Relaxed point defects in PbZrO3 (Pbam)

Each is one defect in a periodic cell, named by the atoms that it adds and removes. Nearby atoms may have rearranged, and its site needn't be the most stable one. Unless it was free, the lattice is the bulk crystal's, which may come from another functional.

Sb in place of one Zr atom (O48Pb16SbZr15, charge +1), loosely relaxed in r2SCAN:
80
Lattice="-5.9167 0 8.221 5.9167 0 8.221 0 11.8255 0" pbc="T T T"
O 0.243 2.929 1.803
O -0.17 8.976 1.813
Zr -1.388 7.337 2.05
O 0.046 5.813 2.163
O 0.009 0.025 2.421
O 1.557 4.126 4.023
Pb 1.161 1.456 4.114
O -1.314 1.853 4.105
Pb -1.783 4.419 4.1
Pb 1.79 7.388 4.141
O -1.612 7.695 4.102
O 1.322 9.995 4.108
Pb -1.143 10.328 4.12
O -0.004 0 5.789
O -2.973 5.908 5.841
O 2.941 5.91 5.784
O -2.967 0.009 6.009
O -0.01 5.903 6.041
O 2.961 11.824 6.023
Zr -1.539 1.468 6.159
Zr 4.38 1.463 6.166
Zr 1.42 4.449 6.155
Zr -1.423 7.378 6.169
Zr -4.377 10.359 6.158
Zr 1.539 10.358 6.17
O 3.157 3.117 6.316
O 0.187 2.823 6.395
O -2.771 3.103 6.414
O -3.14 8.735 6.394
O 2.762 8.717 6.395
O -0.193 9.009 6.395
O -1.199 1.167 8.225
O 4.745 1.196 8.232
Pb 1.188 1.543 8.224
Pb -4.699 1.553 8.217
Pb -1.715 4.4 8.197
Pb 4.187 4.37 8.232
O 1.763 4.739 8.202
O -1.784 7.035 8.224
O 4.149 7.037 8.219
Pb 1.76 7.44 8.234
Pb -4.167 7.461 8.221
Pb -1.204 10.299 8.221
Pb 4.72 10.267 8.226
O -4.741 10.673 8.215
O 1.179 10.675 8.226
O -4.185 4.728 8.308
O 0.155 2.836 10.026
O -3.133 8.738 10.021
O 2.813 8.732 10.049
O -0.172 8.973 10.033
O -2.855 3.134 10.086
O 3.146 3.099 10.06
Zr -1.541 1.471 10.288
Zr 4.364 1.459 10.285
Sb -4.427 4.439 10.279
Zr 1.416 4.446 10.276
Zr -1.419 7.387 10.27
Zr 1.549 10.347 10.277
Zr -4.373 10.36 10.274
O -2.965 0.014 10.428
O 2.951 0.018 10.42
O -0.023 5.898 10.413
O -0.025 -0.001 10.637
O -3.046 5.86 10.602
O 2.96 5.911 10.627
Pb 1.158 1.47 12.342
O -1.314 1.847 12.328
O 1.608 4.097 12.342
Pb 1.824 7.384 12.327
O -1.672 7.695 12.315
O 1.319 9.993 12.322
Pb -1.156 10.358 12.337
Pb -1.758 4.433 12.399
O -0.01 11.82 13.998
O -0.03 5.877 14.238
Zr 1.425 4.439 14.385
Zr -1.424 7.372 14.381
O 0.199 2.807 14.611
O -0.194 8.997 14.612

Sb in place of one Zr atom (O48Pb16SbZr15, charge -1), loosely relaxed in r2SCAN:
80
Lattice="-5.9167 0 8.221 5.9167 0 8.221 0 11.8255 0" pbc="T T T"
O -0.158 8.989 1.756
O 0.312 2.434 1.965
Sb 1.449 4.45 2.051
Zr -1.444 7.442 2.09
O -0.097 11.672 2.446
O -0.01 6.187 2.684
Pb 1.168 1.444 3.959
Pb -1.727 4.546 4.034
O -1.375 1.721 4.116
O 1.726 4.025 4.112
Pb 1.684 7.348 4.063
O -1.722 7.914 4.135
O 1.343 10.008 4.125
Pb -1.224 10.46 4.162
O -2.873 5.897 5.637
O 3.012 5.88 5.836
O 0.027 5.934 5.948
O -0.012 11.792 5.891
O -2.926 11.786 6.049
O 3.015 11.786 6.048
Zr -1.525 1.483 6.148
Zr 1.437 4.442 6.139
Zr -1.43 7.396 6.144
Zr 4.397 1.468 6.154
Zr -4.39 10.374 6.176
Zr 1.55 10.366 6.152
O 0.163 2.852 6.409
O -2.789 3.059 6.394
O -3.196 8.698 6.416
O -0.162 8.983 6.427
O 3.128 3.062 6.452
O 2.807 8.752 6.472
O -3.926 4.95 8.047
O 4.748 1.115 8.209
O -1.186 1.153 8.236
Pb -4.684 1.48 8.212
Pb 1.209 1.532 8.167
Pb -1.702 4.404 8.158
Pb 4.168 4.372 8.165
O 1.798 4.762 8.199
O 4.184 7.04 8.246
O -1.781 7.062 8.199
Pb -4.195 7.412 8.207
Pb 1.767 7.46 8.21
Pb -1.194 10.314 8.17
Pb 4.675 10.295 8.231
O -4.738 10.72 8.222
O 1.172 10.689 8.228
O 3.189 3.099 10.005
O -2.705 3.183 10.048
O 2.74 8.759 10.017
O -0.2 9.004 10.025
O 0.234 2.782 10.057
O -3.146 8.725 10.077
Zr 4.377 1.445 10.267
Zr -1.549 1.464 10.268
Zr 1.435 4.448 10.264
Zr -1.43 7.388 10.273
Zr -4.414 10.33 10.289
Zr 1.497 10.363 10.277
O 2.902 0 10.444
O -3.074 0.102 10.404
O -0.02 5.881 10.371
O -2.967 5.926 10.714
O 2.976 5.908 10.655
O -0.053 11.819 10.656
Pb 1.155 1.472 12.259
O -1.342 1.861 12.325
O 1.613 4.06 12.292
Pb -1.771 4.453 12.298
O -1.512 7.743 12.332
O 1.303 9.987 12.341
Pb 1.787 7.399 12.354
Pb -1.154 10.309 12.383
O 0.034 0.039 14.009
Zr 1.462 4.442 14.348
O 0.089 5.989 14.253
Zr -1.421 7.372 14.375
O -0.22 9.057 14.613
O 0.142 2.895 14.658

Sb in place of one Zr atom (O48Pb16SbZr15, charge -3), loosely relaxed in r2SCAN:
80
Lattice="-5.9167 0 8.221 5.9167 0 8.221 0 11.8255 0" pbc="T T T"
O -0.364 9.215 1.825
O 0.326 2.372 1.94
O 0.422 6.686 2.087
Zr -1.449 7.431 2.067
Sb 0.776 4.435 2.267
O -0.039 11.741 2.581
Pb 1.784 7.405 3.911
Pb 1.204 1.367 3.993
Pb -1.702 4.327 4.008
O -1.321 1.797 4.141
O 1.618 4.073 4.145
O -1.55 7.754 4.101
O 1.307 9.956 4.133
Pb -1.216 10.339 4.114
O -3.02 6.039 5.738
O 2.991 5.879 5.944
O -0.019 11.786 5.865
O -2.958 0.012 6.037
O -0.013 5.891 6.043
O 2.985 11.789 6.032
Zr -1.535 1.479 6.173
Zr 4.392 1.452 6.165
Zr 1.4 4.451 6.188
Zr -1.451 7.357 6.158
Zr -4.359 10.337 6.179
Zr 1.532 10.342 6.153
O -3.023 8.847 6.284
O 3.086 3.024 6.442
O 0.143 2.836 6.472
O 2.844 8.78 6.483
O -0.114 8.945 6.466
O -2.915 2.961 6.589
O -4.038 5.033 8.013
Pb 4.157 4.386 8.089
Pb 1.769 7.412 8.144
Pb -1.215 10.234 8.129
Pb 4.627 10.277 8.147
O -1.172 1.062 8.235
O 4.686 1.094 8.243
Pb -4.639 1.52 8.161
Pb 1.205 1.52 8.178
O 1.829 4.738 8.227
O 4.189 7.032 8.241
O -1.772 7.187 8.224
O -4.712 10.686 8.232
O 1.186 10.682 8.229
Pb -4.294 7.276 8.269
Pb -1.917 4.399 8.377
O 0.272 2.754 10.006
O 2.75 8.725 9.993
O -2.569 3.058 10.133
O 3.201 3.086 10.133
O -0.227 9.099 10.065
O -3.183 8.718 10.213
Zr -1.512 1.375 10.269
Zr 4.375 1.397 10.28
Zr 1.434 4.421 10.289
O 0.093 5.968 10.302
Zr -1.382 7.376 10.256
Zr -4.442 10.318 10.256
Zr 1.516 10.324 10.27
O -3.039 0.019 10.448
O 2.977 11.748 10.491
O 0.069 0.021 10.685
O 3.003 5.899 10.675
O -2.786 5.993 10.737
Pb -1.9 4.346 12.103
Pb 1.148 1.443 12.292
O -1.292 1.776 12.346
O 1.318 4.126 12.295
O 1.296 9.993 12.339
Pb 1.776 7.289 12.356
O -1.45 7.796 12.351
Pb -1.124 10.248 12.362
O 0.055 0.055 14.061
Zr 1.448 4.427 14.335
O 0.044 5.963 14.285
Zr -1.424 7.338 14.353
O -0.194 9.041 14.611
O 0.099 2.897 14.758

Sb in place of one Zr atom (O48Pb16SbZr15, charge -2, atomic moments summing to 0.6 μB), loosely relaxed in r2SCAN:
80
Lattice="-5.9167 0 8.221 5.9167 0 8.221 0 11.8255 0" pbc="T T T"
O -0.357 9.221 1.822
O 0.347 2.427 1.888
Zr 1.468 10.33 2.041
O 0.366 6.628 2.089
Zr -1.457 7.462 2.054
Sb 1.115 4.426 2.189
O -0.041 11.761 2.577
Pb 1.731 7.408 3.931
Pb 1.199 1.39 4.011
Pb -1.644 4.382 3.975
O -1.335 1.839 4.128
O -1.566 7.748 4.113
O 1.296 9.95 4.13
Pb -1.227 10.359 4.106
O 1.72 4.03 4.173
O -2.955 5.945 5.764
O -0.029 11.793 5.846
O 3.035 5.839 5.936
O -2.965 0.005 6.02
O 0.022 5.902 6.04
O 2.971 11.785 6.038
Zr 4.377 1.448 6.166
Zr -1.538 1.474 6.162
Zr 1.425 4.44 6.193
Zr -1.436 7.349 6.173
Zr -4.369 10.328 6.171
Zr 1.517 10.341 6.153
O -3.078 8.783 6.286
O 0.148 2.838 6.461
O -2.866 3.009 6.524
O 3.093 3.013 6.5
O 2.816 8.766 6.468
O -0.14 8.951 6.481
Pb -4.654 1.482 8.142
Pb 4.159 4.395 8.13
O -4.089 4.925 8.127
Pb 4.617 10.29 8.139
O -1.196 1.105 8.238
O 4.719 1.081 8.232
Pb 1.19 1.535 8.199
O 1.82 4.752 8.244
O -1.791 7.121 8.236
O 4.176 7.065 8.231
Pb 1.756 7.429 8.155
Pb -1.222 10.251 8.159
O -4.723 10.684 8.224
O 1.153 10.692 8.228
Pb -1.852 4.37 8.304
Pb -4.295 7.287 8.276
O 0.221 2.805 10.033
O 2.727 8.746 9.997
O -2.68 3.097 10.111
O 3.215 3.099 10.098
O -0.254 9.067 10.06
O -3.225 8.686 10.189
Zr -1.549 1.418 10.277
Zr 4.393 1.421 10.269
Zr 1.442 4.433 10.296
Zr -1.416 7.354 10.273
Zr 1.5 10.347 10.27
O -3.046 0.03 10.439
O 0.063 5.947 10.374
O 2.96 11.78 10.465
O 0.017 0.029 10.67
O -2.871 5.923 10.728
O 3.04 5.892 10.659
Pb -1.827 4.38 12.188
Pb 1.144 1.431 12.308
O -1.336 1.81 12.345
O 1.515 4.094 12.318
O -1.51 7.766 12.343
O 1.284 9.997 12.329
Pb 1.814 7.312 12.394
Pb -1.144 10.253 12.355
O 0.04 0.045 14.04
O 0.082 5.986 14.278
Zr 1.44 4.427 14.356
Zr -1.431 7.344 14.357
O -0.206 9.044 14.595
O 0.106 2.887 14.702

Sb in place of one Zr atom (O48Pb16SbZr15, atomic moments summing to 0.9 μB), loosely relaxed in r2SCAN:
80
Lattice="-5.9167 0 8.221 5.9167 0 8.221 0 11.8255 0" pbc="T T T"
O -0.169 8.997 1.8
O 0.291 2.667 1.903
Sb 1.475 4.454 2.057
Zr -1.42 7.393 2.067
O 0.028 5.982 2.336
O -0.047 11.774 2.437
Pb 1.155 1.474 4.003
O -1.345 1.814 4.109
O 1.673 4.059 4.095
Pb -1.787 4.476 4.059
Pb 1.776 7.363 4.107
O -1.641 7.778 4.119
O 1.331 9.995 4.116
Pb -1.159 10.393 4.134
O -2.925 5.894 5.765
O 2.979 5.906 5.81
O -0.005 11.814 5.828
O 0.025 5.929 6.001
O -2.932 11.807 6.032
O 3.004 11.793 6.039
Zr -1.524 1.477 6.15
Zr 4.389 1.473 6.162
Zr 1.432 4.446 6.154
Zr -1.416 7.379 6.161
Zr -4.373 10.374 6.166
Zr 1.543 10.373 6.16
O 0.166 2.85 6.414
O -2.789 3.076 6.414
O 3.139 3.085 6.414
O -3.172 8.71 6.378
O 2.778 8.74 6.432
O -0.181 9.001 6.42
O 4.747 1.148 8.224
O -1.179 1.157 8.229
Pb -4.693 1.511 8.2
Pb 1.209 1.54 8.2
Pb -1.711 4.395 8.174
Pb 4.175 4.377 8.196
O -4.071 4.84 8.196
O 1.794 4.757 8.212
O 4.161 7.046 8.226
O -1.792 7.052 8.217
Pb -4.179 7.445 8.214
Pb 1.757 7.462 8.219
Pb -1.198 10.305 8.197
Pb 4.696 10.289 8.222
O -4.735 10.686 8.218
O 1.172 10.697 8.224
O 3.186 3.119 10.044
O -3.136 8.74 10.047
O 2.792 8.764 10.016
O -0.17 8.981 10.017
O 0.222 2.797 10.059
O -2.726 3.165 10.063
Zr -1.537 1.459 10.277
Zr 4.369 1.457 10.273
Zr 1.425 4.459 10.271
Zr -1.421 7.392 10.271
Zr -4.392 10.347 10.281
Zr 1.523 10.355 10.279
O 2.912 0.03 10.427
O -3.034 0.075 10.408
O -0.036 5.879 10.402
O 2.954 5.925 10.649
O -0.039 11.815 10.648
O -2.992 5.908 10.68
Pb 1.156 1.463 12.282
O -1.331 1.851 12.33
O 1.629 4.077 12.324
Pb -1.773 4.446 12.316
O -1.618 7.74 12.324
O 1.316 9.992 12.331
Pb 1.816 7.386 12.379
Pb -1.151 10.347 12.397
O 0.023 0.024 14.012
O 0.047 5.955 14.244
Zr 1.436 4.439 14.371
Zr -1.423 7.374 14.378
O 0.162 2.859 14.644
O -0.216 9.042 14.592
